Relaxed structures: Im-3m Cr(110) on P63/mmc Ta2GaC(0001)

4 cells of Cr(110) on 6 of Ta2GaC(0001), with [001] along [11-20]; the film is strained by +4.9% and −3.6% in the plane and −0.7% along its normal. The learned potential PET-MAD placed the film on the substrate, for up to three pairs of terminations. DFT then relaxed up to 6 Å on each side of the interface, with the rest of the substrate held and the rest of the film rigid, and the same atoms of each slab alone.

The interface (C12Cr48Ga12Ta24), relaxed in r2SCAN+rVV10:
96
Lattice="3.0966 0 0 0 16.0903 0 0 0 38.4" pbc="T T F"
Ga 0.002 1.788 7.111
Ga 1.55 4.469 7.111
Ga 0.002 7.151 7.111
Ga 1.55 9.833 7.111
Ga 0.002 12.514 7.111
Ga 1.55 15.196 7.111
Ta 1.55 0.899 9.236
Ta 0.001 3.58 9.236
Ta 1.55 6.262 9.236
Ta 0.001 8.944 9.236
Ta 1.55 11.626 9.236
Ta 0.001 14.307 9.236
C 0.002 0.003 10.472
C 1.55 2.685 10.472
C 0.002 5.367 10.472
C 1.55 8.049 10.472
C 0.002 10.73 10.472
C 1.55 13.412 10.472
Ta 0 1.792 11.73
Ta 1.548 4.474 11.73
Ta 0 7.156 11.73
Ta 1.548 9.837 11.73
Ta 0 12.519 11.73
Ta 1.548 15.201 11.73
Ga 1.548 0.894 13.883
Ga 0 3.576 13.883
Ga 1.548 6.257 13.883
Ga 0 8.939 13.883
Ga 1.548 11.621 13.883
Ga 0 14.303 13.883
Ta 1.475 4.476 16.036
Ta 3.036 7.169 16.047
Ta 0.072 12.521 16.036
Ta 1.608 15.214 16.047
Ta 3.077 1.803 16.058
Ta 1.568 9.848 16.058
C 0.063 0.014 17.283
C 1.489 2.701 17.306
C 2.991 5.374 17.268
C 1.484 8.06 17.283
C 0.059 10.746 17.306
C 1.652 13.419 17.268
Ta 1.619 0.899 18.523
Ta 2.991 3.632 18.529
Ta 1.402 6.271 18.512
Ta 3.025 8.945 18.523
Ta 1.653 11.677 18.528
Ta 0.144 14.316 18.511
Cr 0.515 0.198 20.916
Cr 2.376 2.249 20.887
Cr 1.093 4.306 20.876
Cr 2.678 6.279 20.852
Cr 1.029 8.243 20.917
Cr 2.263 10.294 20.887
Cr 0.451 12.351 20.875
Cr 1.963 14.324 20.851
Cr 2.219 0.229 22.992
Cr 0.793 2.256 22.973
Cr 2.445 4.274 22.984
Cr 0.92 6.268 23
Cr 2.42 8.274 22.993
Cr 0.749 10.301 22.973
Cr 2.194 12.319 22.984
Cr 0.623 14.313 22.999
Cr 0.735 0.24 25.09
Cr 2.328 2.252 25.081
Cr 0.817 4.261 25.091
Cr 2.377 6.272 25.096
Cr 0.807 8.286 25.09
Cr 2.311 10.297 25.081
Cr 0.725 12.306 25.09
Cr 2.262 14.318 25.096
Cr 2.319 0.24 27.192
Cr 0.771 2.251 27.192
Cr 2.319 4.262 27.192
Cr 0.771 6.274 27.192
Cr 2.319 8.285 27.192
Cr 0.771 10.296 27.192
Cr 2.319 12.307 27.192
Cr 0.771 14.319 27.192
Cr 0.771 0.24 29.263
Cr 2.319 2.251 29.263
Cr 0.771 4.262 29.263
Cr 2.319 6.274 29.263
Cr 0.771 8.285 29.263
Cr 2.319 10.296 29.263
Cr 0.771 12.307 29.263
Cr 2.319 14.319 29.263
Cr 2.319 0.24 31.334
Cr 0.771 2.251 31.334
Cr 2.319 4.262 31.334
Cr 0.771 6.274 31.334
Cr 2.319 8.285 31.334
Cr 0.771 10.296 31.334
Cr 2.319 12.307 31.334
Cr 0.771 14.319 31.334

The strained slab of Im-3m Cr(110) alone (Cr48), relaxed in r2SCAN+rVV10:
48
Lattice="3.0966 0 0 0 16.0903 0 0 0 24" pbc="T T F"
Cr 0.769 0.248 6.762
Cr 2.317 2.259 6.762
Cr 0.769 4.271 6.762
Cr 2.317 6.282 6.762
Cr 0.769 8.293 6.762
Cr 2.317 10.305 6.762
Cr 0.769 12.316 6.762
Cr 2.317 14.327 6.762
Cr 2.317 0.248 8.851
Cr 0.769 2.259 8.851
Cr 2.317 4.271 8.851
Cr 0.769 6.282 8.851
Cr 2.317 8.293 8.851
Cr 0.769 10.304 8.851
Cr 2.317 12.316 8.851
Cr 0.769 14.327 8.851
Cr 0.769 0.248 10.942
Cr 2.317 2.259 10.942
Cr 0.769 4.271 10.942
Cr 2.317 6.282 10.942
Cr 0.769 8.293 10.942
Cr 2.317 10.304 10.942
Cr 0.769 12.316 10.942
Cr 2.317 14.327 10.942
Cr 2.317 0.248 13.036
Cr 0.769 2.259 13.036
Cr 2.317 4.271 13.036
Cr 0.769 6.282 13.036
Cr 2.317 8.293 13.036
Cr 0.769 10.305 13.036
Cr 2.317 12.316 13.036
Cr 0.769 14.327 13.036
Cr 0.769 0.248 15.107
Cr 2.317 2.259 15.107
Cr 0.769 4.271 15.107
Cr 2.317 6.282 15.107
Cr 0.769 8.293 15.107
Cr 2.317 10.305 15.107
Cr 0.769 12.316 15.107
Cr 2.317 14.327 15.107
Cr 2.317 0.248 17.178
Cr 0.769 2.259 17.178
Cr 2.317 4.271 17.178
Cr 0.769 6.282 17.178
Cr 2.317 8.293 17.178
Cr 0.769 10.305 17.178
Cr 2.317 12.316 17.178
Cr 0.769 14.327 17.178

The interface (C12Cr48Ga12Ta24), relaxed in r2SCAN+rVV10:
96
Lattice="3.0966 0 0 0 16.0903 0 0 0 38.4" pbc="T T F"
Ta 0.004 1.79 7.219
Ta 1.552 4.471 7.219
Ta 0.004 7.153 7.219
Ta 1.552 9.835 7.219
Ta 0.004 12.516 7.219
Ta 1.552 15.198 7.219
C 0.004 0.001 8.489
C 1.553 2.683 8.489
C 0.004 5.364 8.489
C 1.553 8.046 8.489
C 0.004 10.728 8.489
C 1.553 13.409 8.489
Ta 1.55 0.895 9.728
Ta 0.002 3.577 9.728
Ta 1.55 6.259 9.728
Ta 0.002 8.941 9.728
Ta 1.55 11.622 9.728
Ta 0.002 14.304 9.728
Ga 0 1.788 11.86
Ga 1.548 4.47 11.86
Ga 0 7.151 11.86
Ga 1.548 9.833 11.86
Ga 0 12.515 11.86
Ga 1.548 15.196 11.86
Ta 1.549 0.892 13.99
Ta 0 3.58 14.014
Ta 1.549 6.257 14.046
Ta 0 8.917 14.036
Ta 1.549 11.613 13.982
Ta 0.001 14.306 13.983
C 1.549 2.665 15.232
C 0 10.725 15.209
C 1.549 13.405 15.206
C 0.001 16.086 15.214
C 0 5.39 15.294
C 1.548 8.06 15.293
Ta 0.001 1.765 16.448
Ta 0.001 12.53 16.407
Ta 1.549 15.194 16.43
Ta 1.548 4.442 16.457
Ta 0 7.199 16.539
Ta 1.549 9.909 16.478
Ga 1.549 0.82 18.64
Ga 0.001 14.266 18.575
Ga 0.002 3.404 18.654
Ga 1.55 5.845 18.711
Ga 0.001 11.092 18.704
Ga 1.55 8.5 18.775
Cr 1.549 15.037 20.682
Cr 0.001 1.009 20.773
Cr 1.55 2.993 20.821
Cr 0.002 5.013 20.845
Cr 1.55 10.946 20.847
Cr 0.001 12.954 20.767
Cr 1.55 7.025 20.938
Cr 0.002 9.007 20.895
Cr 0.001 15.035 22.847
Cr 1.55 0.956 22.886
Cr 0.002 2.972 22.923
Cr 1.55 4.981 22.943
Cr 0.001 11.016 22.942
Cr 1.55 13.028 22.868
Cr 0.002 6.995 22.963
Cr 1.55 9.011 22.982
Cr 0.001 0.949 25.004
Cr 1.55 2.96 25.02
Cr 0.002 4.976 25.034
Cr 1.55 6.989 25.047
Cr 0.002 9.011 25.045
Cr 1.55 11.034 25.029
Cr 0.001 13.041 25.007
Cr 1.55 15.037 24.996
Cr 1.55 0.96 27.124
Cr 0.002 2.971 27.124
Cr 1.55 4.982 27.124
Cr 0.002 6.993 27.124
Cr 1.55 9.005 27.124
Cr 0.002 11.016 27.124
Cr 1.55 13.027 27.124
Cr 0.002 15.039 27.124
Cr 0.002 0.96 29.195
Cr 1.55 2.971 29.195
Cr 0.002 4.982 29.195
Cr 1.55 6.993 29.195
Cr 0.002 9.005 29.195
Cr 1.55 11.016 29.195
Cr 0.002 13.027 29.195
Cr 1.55 15.039 29.195
Cr 1.55 0.96 31.267
Cr 0.002 2.971 31.267
Cr 1.55 4.982 31.267
Cr 0.002 6.993 31.267
Cr 1.55 9.005 31.267
Cr 0.002 11.016 31.267
Cr 1.55 13.027 31.267
Cr 0.002 15.039 31.267
